Relaxed structures from a DFT study of Ti(C2H4)F3 adsorbed on Al-terminated Al3Ti(110)

They can include metastable forms and reference structures, such as a clean host or a free molecule. Learned potentials proposed many of the starting structures, and made any amorphous part.

A slab (Al66C2F3H4Ti19), relaxed in rev-vdW-DF2 with the first 48 atoms held:
94
Lattice="10.842 0 0 -2.7105 12.9145 0 0 0 25" pbc="T T F"
Al 1.355 2.152 6
Al 4.066 2.152 6
Al 6.776 2.152 6
Al 9.487 2.152 6
Al -1.355 6.457 6
Al 1.355 6.457 6
Al 4.066 6.457 6
Al 6.776 6.457 6
Al -1.355 10.762 6
Al 1.355 10.762 6
Al 4.066 10.762 6
Al 6.776 10.762 6
Al 0 0 7.355
Ti 2.711 0 7.355
Al 5.421 0 7.355
Ti 8.132 0 7.355
Ti 0 4.305 7.355
Al 2.71 4.305 7.355
Ti 5.421 4.305 7.355
Al 8.132 4.305 7.355
Al 0 8.61 7.355
Ti 2.711 8.61 7.355
Al 5.421 8.61 7.355
Ti 8.131 8.61 7.355
Al 1.355 2.152 8.71
Al 4.066 2.152 8.71
Al 6.776 2.152 8.71
Al 9.487 2.152 8.71
Al -1.355 6.457 8.71
Al 1.355 6.457 8.71
Al 4.066 6.457 8.71
Al 6.776 6.457 8.71
Al -1.355 10.762 8.71
Al 1.355 10.762 8.71
Al 4.066 10.762 8.71
Al 6.776 10.762 8.71
Ti 0 0 10.066
Al 2.711 0 10.066
Ti 5.421 0 10.066
Al 8.132 0 10.066
Al 0 4.305 10.066
Ti 2.71 4.305 10.066
Al 5.421 4.305 10.066
Ti 8.132 4.305 10.066
Ti 0 8.61 10.066
Al 2.711 8.61 10.066
Ti 5.421 8.61 10.066
Al 8.131 8.61 10.066
Al 6.773 2.15 11.367
Al 1.353 2.154 11.372
Al 9.485 2.162 11.403
Al -1.351 6.455 11.415
Al 1.358 6.458 11.411
Al 4.071 6.461 11.412
Al 6.778 6.458 11.414
Al -1.361 10.754 11.383
Al 1.344 10.753 11.373
Al 4.055 10.765 11.398
Al 6.77 10.762 11.42
Al 4.066 2.148 11.46
Ti 8.114 0.015 12.749
Ti -0.022 12.903 12.735
Al 5.382 0.01 12.844
Ti 0.013 4.283 12.79
Ti 5.436 4.304 12.759
Ti 2.703 8.643 12.795
Ti 8.129 8.633 12.803
Al 10.839 0.003 12.889
Al 2.742 4.298 13.007
Al 8.142 4.285 13.005
Al -0.007 8.591 12.96
Al 5.42 8.689 13.065
Al 1.398 2.141 13.998
Al -1.344 10.767 14.017
Al 1.297 10.777 14.004
Al 6.773 2.138 14.053
Al 9.566 2.144 14.137
Al -1.354 6.458 14.072
Al 1.36 6.461 14.063
Al 4.078 6.463 14.063
Al 6.775 6.463 14.063
Al 3.978 10.8 14.126
Al 6.81 10.84 14.187
Al 4.056 2.114 14.258
Ti 8.003 0.099 15.392
F 3.996 11.56 15.839
F 9.331 1.511 15.882
F 6.641 11.553 15.891
C 4.922 1.6 16.063
C 6.453 1.687 16.119
H 4.588 0.559 16.202
H 6.784 2.699 16.425
H 6.863 1.045 16.945
H 4.454 2.216 16.851

A slab (Al66C2F3H4Ti19), relaxed in rev-vdW-DF2 with the first 48 atoms held:
94
Lattice="10.842 0 0 -2.7105 12.9145 0 0 0 25" pbc="T T F"
Al 1.355 2.152 6
Al 4.066 2.152 6
Al 6.776 2.152 6
Al 9.487 2.152 6
Al -1.355 6.457 6
Al 1.355 6.457 6
Al 4.066 6.457 6
Al 6.776 6.457 6
Al -1.355 10.762 6
Al 1.355 10.762 6
Al 4.066 10.762 6
Al 6.776 10.762 6
Al 0 0 7.355
Ti 2.711 0 7.355
Al 5.421 0 7.355
Ti 8.132 0 7.355
Ti 0 4.305 7.355
Al 2.71 4.305 7.355
Ti 5.421 4.305 7.355
Al 8.132 4.305 7.355
Al 0 8.61 7.355
Ti 2.711 8.61 7.355
Al 5.421 8.61 7.355
Ti 8.131 8.61 7.355
Al 1.355 2.152 8.71
Al 4.066 2.152 8.71
Al 6.776 2.152 8.71
Al 9.487 2.152 8.71
Al -1.355 6.457 8.71
Al 1.355 6.457 8.71
Al 4.066 6.457 8.71
Al 6.776 6.457 8.71
Al -1.355 10.762 8.71
Al 1.355 10.762 8.71
Al 4.066 10.762 8.71
Al 6.776 10.762 8.71
Ti 0 0 10.066
Al 2.711 0 10.066
Ti 5.421 0 10.066
Al 8.132 0 10.066
Al 0 4.305 10.066
Ti 2.71 4.305 10.066
Al 5.421 4.305 10.066
Ti 8.132 4.305 10.066
Ti 0 8.61 10.066
Al 2.711 8.61 10.066
Ti 5.421 8.61 10.066
Al 8.131 8.61 10.066
Al 1.353 2.147 11.383
Al 9.491 2.147 11.377
Al 4.062 2.151 11.413
Al 6.782 2.159 11.408
Al -1.348 6.463 11.367
Al 1.355 6.46 11.379
Al 4.067 6.453 11.409
Al 6.776 6.451 11.436
Al -1.355 10.762 11.412
Al 1.359 10.77 11.414
Al 4.067 10.758 11.416
Al 6.775 10.753 11.411
Ti 5.43 4.314 12.736
Ti 2.705 0.023 12.799
Ti 8.132 0.015 12.791
Ti -0.002 4.303 12.75
Ti 2.71 8.584 12.794
Ti 8.134 8.577 12.79
Al 2.707 4.297 12.884
Al 8.146 4.311 12.908
Al 0.002 8.64 12.946
Al 5.423 8.525 13.046
Al 8.129 12.882 12.958
Al 5.415 0.072 13.068
Al 1.324 2.139 14.02
Al 9.519 2.14 14.007
Al -1.323 6.468 13.989
Al 1.32 6.46 14.01
Al 6.822 2.195 14.147
Al 6.772 10.743 14.063
Al -1.357 10.757 14.072
Al 1.361 10.766 14.068
Al 4.064 10.755 14.063
Al 4.009 2.221 14.176
Al 4.009 6.404 14.158
Al 6.814 6.386 14.232
Ti 5.516 4.414 15.616
F 6.789 2.836 15.869
F 4.115 2.948 15.879
F 4.058 5.772 15.903
H 8.046 6.04 16.41
C 6.95 6.109 16.458
H 6.639 7.156 16.596
C 6.347 5.152 17.391
H 7.005 4.412 17.854
H 5.54 5.508 18.04
